Relaxed structures: P21/m Ta2Se3(10-1) on P-3m1 La2O3(0001)

2 cells of Ta2Se3(10-1) on 5 of La2O3(0001), with [010] along [1-100]; the film is strained by −0.5% and −1.0% in the plane and +0.9% along its normal. The learned potential PET-MAD placed the film on the substrate, for up to three pairs of terminations. DFT then relaxed up to 6 Å on each side of the interface, with the rest of the substrate held and the rest of the film rigid, and the same atoms of each slab alone.

The interface (30 La, 45 O, 24 Se and 16 Ta atoms), relaxed in r2SCAN+rVV10:
115
Lattice="0 6.7967 0 -9.8102 -3.3984 0 0 0 43.2" pbc="T T F"
O -5.888 -1.136 7.545
O -7.849 2.262 7.545
O -3.925 2.262 7.545
O -0.001 2.262 7.545
O -1.963 5.66 7.545
La -7.851 -2.271 8.174
La -5.889 1.127 8.174
La -1.965 1.127 8.174
La -3.927 4.525 8.174
La -0.003 4.525 8.174
O -9.808 -3.392 9.709
O -7.846 0.007 9.709
O -3.921 0.007 9.709
O -5.883 3.405 9.709
O -1.959 3.405 9.709
La -5.889 -1.135 11.203
La -7.851 2.263 11.203
La -3.927 2.263 11.203
La -0.003 2.263 11.203
La -1.965 5.662 11.203
O -7.846 -2.265 11.876
O -9.808 1.134 11.876
O -5.884 1.134 11.876
O -1.96 1.134 11.876
O -3.922 4.532 11.876
O -5.886 -1.133 13.642
O -7.848 2.266 13.642
O -3.924 2.266 13.642
O 0 2.266 13.642
O -1.962 5.664 13.642
La -7.848 -2.266 14.3
La -5.886 1.133 14.3
La -1.962 1.133 14.3
La -3.924 4.531 14.3
La 0 4.531 14.3
O -7.848 0 15.79
O -3.924 0 15.79
O 0 0 15.79
O -5.886 3.398 15.79
O -1.962 3.398 15.79
La -5.886 -1.133 17.281
La -7.848 2.266 17.281
La -3.924 2.266 17.281
La 0 2.266 17.281
La -1.962 5.664 17.281
O -7.848 -2.266 17.939
O -5.886 1.133 17.939
O -1.962 1.133 17.939
O -3.924 4.531 17.939
O 0 4.531 17.939
O -9.795 -1.102 19.689
O -5.797 -1.101 19.763
O -7.9 2.203 19.762
O -3.966 2.188 19.817
O -1.982 5.743 19.877
La -7.819 -2.279 20.373
La -5.981 1.122 20.378
La -1.858 1.251 20.443
La -3.877 4.458 20.412
La -0.07 4.487 20.503
O -2.022 3.366 21.567
O -7.851 -0.318 21.893
O -6.12 3.555 22.003
O -9.382 -3.129 22.088
O -5.342 0.956 22.754
O -3.835 4.957 22.993
O -2.045 1.16 23.139
O -0.038 4.509 23.206
La -7.733 2.169 23.34
La -3.837 2.533 23.321
La -6.055 -1.165 23.369
La -9.575 -1.17 23.482
La -1.827 5.763 23.624
O -7.774 -2.652 24.666
O -7.663 0.219 24.771
Se -2.72 3.823 26.047
Se -5.752 2.215 26.091
Se -5.599 -1.212 26.349
Se -2.66 0.471 26.316
Se -9.594 2.163 26.5
Se -9.697 -1.181 26.628
Ta -7.656 0.386 26.731
Ta -7.729 3.984 26.732
Ta -4.592 0.676 27.898
Ta -4.506 3.749 27.862
Ta -2.08 2.352 28.049
Ta -1.996 5.323 28.003
Ta -8.744 2.195 28.94
Ta -8.699 -1.241 28.988
Se -6.843 3.856 29.24
Se -6.865 0.505 29.293
Se -3.943 -1.199 29.582
Se -0.839 0.46 29.749
Se -3.929 2.196 29.776
Se -0.784 3.867 29.847
Se -8.527 -1.224 32.105
Se -8.527 2.175 32.105
Se -5.469 0.476 32.217
Se -5.469 3.875 32.217
Se -2.599 2.176 32.425
Se -2.599 5.574 32.425
Ta -0.685 0.478 32.757
Ta -0.685 3.877 32.757
Ta -7.353 0.476 33.902
Ta -7.353 3.875 33.902
Ta -4.891 -1.222 34.012
Ta -4.891 2.176 34.012
Ta -1.729 2.17 34.781
Ta -1.729 5.569 34.781
Se -9.709 -2.925 35.303
Se -9.709 0.473 35.303
Se -3.565 0.475 35.622
Se -3.565 3.873 35.622
Se -6.763 -1.227 35.739
Se -6.763 2.171 35.739

The strained slab of P21/m Ta2Se3(10-1) alone (24 Se and 16 Ta atoms), relaxed in r2SCAN+rVV10:
40
Lattice="0 6.7967 0 -9.8102 -3.3984 0 0 0 23.04" pbc="T T F"
Se -2.674 3.907 6.634
Se -5.81 2.221 6.715
Se -5.78 -1.179 6.782
Se -2.584 0.504 6.867
Se -9.459 -1.166 7.201
Se -9.447 2.201 7.181
Ta -7.582 0.513 7.685
Ta -7.615 3.923 7.681
Ta -4.537 0.647 8.434
Ta -4.479 3.83 8.408
Ta -2.003 2.386 8.588
Ta -1.941 5.39 8.579
Ta -8.644 -1.188 9.714
Ta -8.666 2.206 9.706
Se -6.756 3.903 10.046
Se -3.894 -1.169 10.144
Se -6.756 0.52 10.065
Se -3.876 2.229 10.278
Se -0.808 0.506 10.37
Se -0.787 3.902 10.453
Se -8.492 -1.19 12.731
Se -8.492 2.209 12.731
Se -5.434 0.51 12.843
Se -5.434 3.909 12.843
Se -2.565 2.21 13.052
Se -2.565 5.608 13.052
Ta -0.65 0.512 13.383
Ta -0.65 3.911 13.383
Ta -7.318 0.51 14.528
Ta -7.318 3.909 14.528
Ta -4.857 -1.188 14.639
Ta -4.857 2.21 14.639
Ta -1.694 2.204 15.407
Ta -1.694 5.603 15.407
Se -9.675 -2.891 15.929
Se -9.675 0.507 15.929
Se -3.53 0.509 16.248
Se -3.53 3.907 16.248
Se -6.728 -1.193 16.365
Se -6.728 2.205 16.365
